Relaxed surfaces of USSe (Pnma)

Miller indices refer to the conventional cell with roughly a = 7.3 Å, b = 4.2 Å, c = 8.7 Å. A slab's termination, or an adsorbate's site, needn't be the most stable one. Unless it was free, the lattice is the bulk crystal's, which may come from another functional.

A (101) slab (8 S, 8 Se and 8 U atoms, net moment 16 μB), relaxed in RPBE with the first 16 atoms held:
24
Lattice="4.137 0 0 0 11.4534 0 0 0 26.2005" pbc="T T F"
S 3.103 6.892 5.784
S 3.103 1.696 7.114
U 1.034 6.826 7.327
S 1.034 4.254 7.98
S 1.034 9.51 7.971
U 3.103 11.173 8.511
Se 3.103 6.773 9.414
Se 1.034 1.23 9.737
U 3.103 3.587 9.665
U 1.034 7.866 11.339
Se 3.103 10.224 11.266
Se 1.034 4.772 11.59
S 3.103 2.178 12.11
U 1.034 0.477 12.749
S 3.103 6.959 12.912
S 1.034 9.288 13.741
U 3.103 4.372 13.87
S 1.034 2.669 14.823
Se 3.103 11.367 14.959
U 3.103 8.337 15.335
Se 1.034 6.046 15.499
U 1.034 0.666 16.787
Se 1.034 9.281 17.226
Se 3.103 1.442 18.378

A (101) slab (8 S, 8 Se and 8 U atoms, net moment 16 μB), relaxed in RPBE with the first 15 atoms held:
24
Lattice="4.137 0 0 0 11.4534 0 0 0 26.2005" pbc="T T F"
Se 3.103 1.4 5.308
Se 1.034 9.242 6.467
U 1.034 0.622 6.899
Se 1.034 6.018 8.203
U 3.103 8.317 8.374
Se 3.103 11.344 8.735
S 1.034 2.632 8.864
U 3.103 4.316 9.796
S 1.034 9.288 9.96
S 3.103 6.959 10.788
U 1.034 0.477 10.951
S 3.103 2.178 11.59
Se 1.034 4.772 12.11
U 1.034 7.866 12.362
Se 3.103 10.224 12.434
Se 1.034 1.372 13.865
U 3.103 3.64 14.205
Se 3.103 6.88 14.33
U 3.103 11.298 15.141
S 1.034 4.406 15.81
S 1.034 9.699 15.841
U 1.034 6.994 16.417
S 3.103 1.895 16.492
S 3.103 7.022 17.969

A (101) slab with N added as an adsorbate (1 N, 16 S, 16 Se and 16 U atoms, net moment 31 μB), relaxed in RPBE with the first 32 atoms held:
49
Lattice="8.274 0 0 0 11.4534 0 0 0 26.2005" pbc="T T F"
S 3.103 6.892 5.784
S 7.24 6.892 5.784
S 3.103 1.696 7.114
S 7.24 1.696 7.114
U 1.034 6.826 7.327
U 5.171 6.826 7.327
S 1.034 4.254 7.98
S 5.171 4.254 7.98
S 1.034 9.51 7.971
S 5.171 9.51 7.971
U 3.103 11.173 8.511
U 7.24 11.173 8.511
Se 3.103 6.773 9.414
Se 7.24 6.773 9.414
Se 1.034 1.23 9.737
Se 5.171 1.23 9.737
U 3.103 3.587 9.665
U 7.24 3.587 9.665
U 1.034 7.866 11.339
U 5.171 7.866 11.339
Se 3.103 10.224 11.266
Se 7.24 10.224 11.266
Se 1.034 4.772 11.59
Se 5.171 4.772 11.59
S 3.103 2.178 12.11
S 7.24 2.178 12.11
U 1.034 0.477 12.749
U 5.171 0.477 12.749
S 3.103 6.959 12.912
S 7.24 6.959 12.912
S 1.034 9.288 13.741
S 5.171 9.288 13.741
U 7.174 4.35 13.817
U 3.036 4.496 14.06
S 1.014 2.665 14.807
S 5.137 2.678 14.82
Se 7.231 11.407 14.947
Se 3.096 11.335 14.955
U 7.197 8.424 15.301
U 3.06 8.147 15.362
N 2.519 5.999 15.592
Se 5.551 6.023 15.607
Se 0.587 5.928 15.834
U 1.03 0.662 16.771
U 5.15 0.668 16.771
Se 1.018 9.275 17.21
Se 5.158 9.284 17.213
Se 7.23 1.412 18.366
Se 3.088 1.456 18.362

A (101) slab with N added as an adsorbate (1 N, 16 S, 16 Se and 16 U atoms, net moment 31 μB), relaxed in RPBE with the first 30 atoms held:
49
Lattice="8.274 0 0 0 11.4534 0 0 0 26.2005" pbc="T T F"
Se 3.103 1.4 5.308
Se 7.24 1.4 5.308
Se 1.034 9.242 6.467
Se 5.171 9.242 6.467
U 1.034 0.622 6.899
U 5.171 0.622 6.899
Se 1.034 6.018 8.203
Se 5.171 6.018 8.203
U 3.103 8.317 8.374
U 7.24 8.317 8.374
Se 3.103 11.344 8.735
Se 7.24 11.344 8.735
S 1.034 2.632 8.864
S 5.171 2.632 8.864
U 3.103 4.316 9.796
U 7.24 4.316 9.796
S 1.034 9.288 9.96
S 5.171 9.288 9.96
S 3.103 6.959 10.788
S 7.24 6.959 10.788
U 1.034 0.477 10.951
U 5.171 0.477 10.951
S 3.103 2.178 11.59
S 7.24 2.178 11.59
Se 1.034 4.772 12.11
Se 5.171 4.772 12.11
U 1.034 7.866 12.362
U 5.171 7.866 12.362
Se 3.103 10.224 12.434
Se 7.24 10.224 12.434
Se 1.09 1.348 13.887
Se 5.132 1.293 13.914
U 3.101 3.664 14.044
U 7.197 3.517 14.264
Se 7.192 6.635 14.29
Se 3.14 6.724 14.273
S 0.989 9.292 15.117
U 3.059 11.12 15.234
U 7.321 11.251 15.157
S 5.248 9.516 15.594
S 1.104 4.259 15.801
S 5.052 4.258 15.85
U 1.027 6.848 16.316
U 5.162 6.878 16.381
S 7.202 1.868 16.516
N 2.143 0.34 16.852
S 3.197 1.665 16.864
S 7.255 6.98 17.901
S 3.07 7.134 17.883

A (101) slab (16 S, 16 Se and 16 U atoms, net moment 32 μB), relaxed in RPBE with the first 30 atoms held:
48
Lattice="8.274 0 0 0 11.4534 0 0 0 26.2005" pbc="T T F"
Se 3.103 1.4 5.308
Se 7.24 1.4 5.308
Se 1.034 9.242 6.467
Se 5.171 9.242 6.467
U 1.034 0.622 6.899
U 5.171 0.622 6.899
Se 1.034 6.018 8.203
Se 5.171 6.018 8.203
U 3.103 8.317 8.374
U 7.24 8.317 8.374
Se 3.103 11.344 8.735
Se 7.24 11.344 8.735
S 1.034 2.632 8.864
S 5.171 2.632 8.864
U 3.103 4.316 9.796
U 7.24 4.316 9.796
S 1.034 9.288 9.96
S 5.171 9.288 9.96
S 3.103 6.959 10.788
S 7.24 6.959 10.788
U 1.034 0.477 10.951
U 5.171 0.477 10.951
S 3.103 2.178 11.59
S 7.24 2.178 11.59
Se 1.034 4.772 12.11
Se 5.171 4.772 12.11
U 1.034 7.866 12.362
U 5.171 7.866 12.362
Se 3.103 10.224 12.434
Se 7.24 10.224 12.434
Se 1.035 1.376 13.866
Se 5.172 1.374 13.866
U 3.103 3.641 14.205
U 7.24 3.641 14.204
Se 3.104 6.883 14.331
Se 7.239 6.884 14.331
U 3.103 11.299 15.141
U 7.24 11.297 15.141
S 1.034 4.409 15.812
S 5.171 4.409 15.811
S 1.036 9.7 15.836
S 5.171 9.702 15.847
U 1.035 6.995 16.418
U 5.171 6.996 16.42
S 3.104 1.892 16.497
S 7.241 1.893 16.495
S 3.102 7.02 17.971
S 7.24 7.024 17.97
